Relaxed point defects in NbGe2 (Pnma)

Each is one defect in a periodic cell, named by the atoms that it adds and removes. Nearby atoms may have rearranged, and its site needn't be the most stable one. Unless it was free, the lattice is the bulk crystal's, which may come from another functional.

Ga in place of one Nb atom (GaGe32Nb15), relaxed in LDA:
48
Lattice="-6.4036 -6.9017 0 6.4036 -6.9017 0 6.4036 0 8.8755" pbc="T T T"
Ge -2.381 -9.477 0.378
Ge 4.023 -9.503 0.378
Ge -2.246 -6.039 0.365
Ge 4.05 -6.039 0.377
Ge -0.565 -11.151 1.089
Ge 5.839 -7.829 1.089
Ge -0.448 -7.783 1.186
Ge -0.448 -4.295 1.186
Nb 1.568 -9.503 1.532
Nb 1.581 -6.039 1.526
Nb 1.568 -2.575 1.532
Ga 1.702 -12.941 1.659
Nb -1.612 -9.492 2.892
Nb 4.791 -9.488 2.892
Nb -1.604 -6.039 2.932
Nb 4.772 -6.039 2.899
Ge 2.722 -7.762 3.256
Ge 2.722 -4.316 3.256
Ge 2.792 -11.142 3.451
Ge 2.792 -0.936 3.451
Ge 0.858 -6.039 4.044
Ge 0.831 -9.484 4.058
Ge 7.195 -6.039 4.138
Ge 0.831 -2.594 4.058
Ge 5.578 -11.219 4.814
Ge -0.826 -7.761 4.814
Ge 5.527 -7.786 4.818
Ge 5.527 -4.292 4.818
Ge 3.701 -12.941 5.607
Ge 3.673 -9.514 5.608
Ge 3.696 -6.039 5.581
Ge 3.673 -2.564 5.608
Nb 1.642 -7.779 5.97
Nb 8.024 -7.748 5.957
Nb 1.642 -4.299 5.97
Nb 8.024 -4.33 5.957
Nb 4.797 -7.757 7.349
Nb 4.797 -4.321 7.349
Nb 4.845 -11.214 7.355
Ge 0.391 -6.039 7.408
Nb 4.845 -0.864 7.355
Ge 6.867 -9.456 7.666
Ge 6.883 -6.039 7.734
Ge 6.867 -2.622 7.666
Ge 2.336 -7.782 8.489
Ge 8.754 -7.776 8.505
Ge 2.336 -4.296 8.489
Ge 8.754 -4.302 8.505

Ga in place of one Ge atom (GaGe31Nb16), relaxed in LDA:
48
Lattice="-6.4036 -6.9017 0 6.4036 -6.9017 0 6.4036 0 8.8755" pbc="T T T"
Ge -2.358 -9.493 0.384
Ge 4.045 -9.487 0.384
Ge -2.36 -6.039 0.378
Ge 4.043 -6.039 0.382
Ge -0.503 -11.225 1.227
Ge -0.505 -7.761 1.199
Ge 5.901 -7.754 1.227
Ge -0.505 -4.317 1.199
Nb 1.561 -12.941 1.48
Nb 1.549 -9.487 1.512
Nb 1.558 -6.039 1.515
Nb 1.549 -2.591 1.512
Nb -1.657 -9.482 2.925
Nb 4.747 -9.498 2.925
Nb -1.661 -6.039 2.922
Nb 4.726 -6.039 2.92
Ge 2.675 -11.219 3.232
Ge 2.691 -7.77 3.242
Ge 2.691 -4.308 3.242
Ge 2.675 -0.859 3.232
Ge 0.833 -6.039 4.048
Ga 7.283 -6.039 4.041
Ge 0.831 -9.488 4.055
Ge 0.831 -2.59 4.055
Ge 5.557 -11.222 4.822
Ge -0.846 -7.757 4.822
Ge 5.584 -7.74 4.818
Ge 5.584 -4.337 4.818
Ge 3.675 -12.941 5.649
Ge 3.729 -9.473 5.622
Ge 3.729 -2.605 5.622
Ge 3.705 -6.039 5.661
Nb 1.647 -7.762 5.948
Nb 1.647 -4.316 5.948
Nb 8.058 -7.796 5.971
Nb 8.058 -4.282 5.971
Nb 4.846 -11.217 7.359
Nb 4.861 -7.764 7.363
Nb 4.861 -4.314 7.363
Nb 4.846 -0.861 7.359
Ge 6.906 -9.499 7.684
Ge 0.5 -6.039 7.68
Ge 6.916 -6.039 7.651
Ge 6.906 -2.579 7.684
Ge 2.369 -7.77 8.484
Ge 8.768 -7.764 8.496
Ge 2.369 -4.308 8.484
Ge 8.768 -4.314 8.496
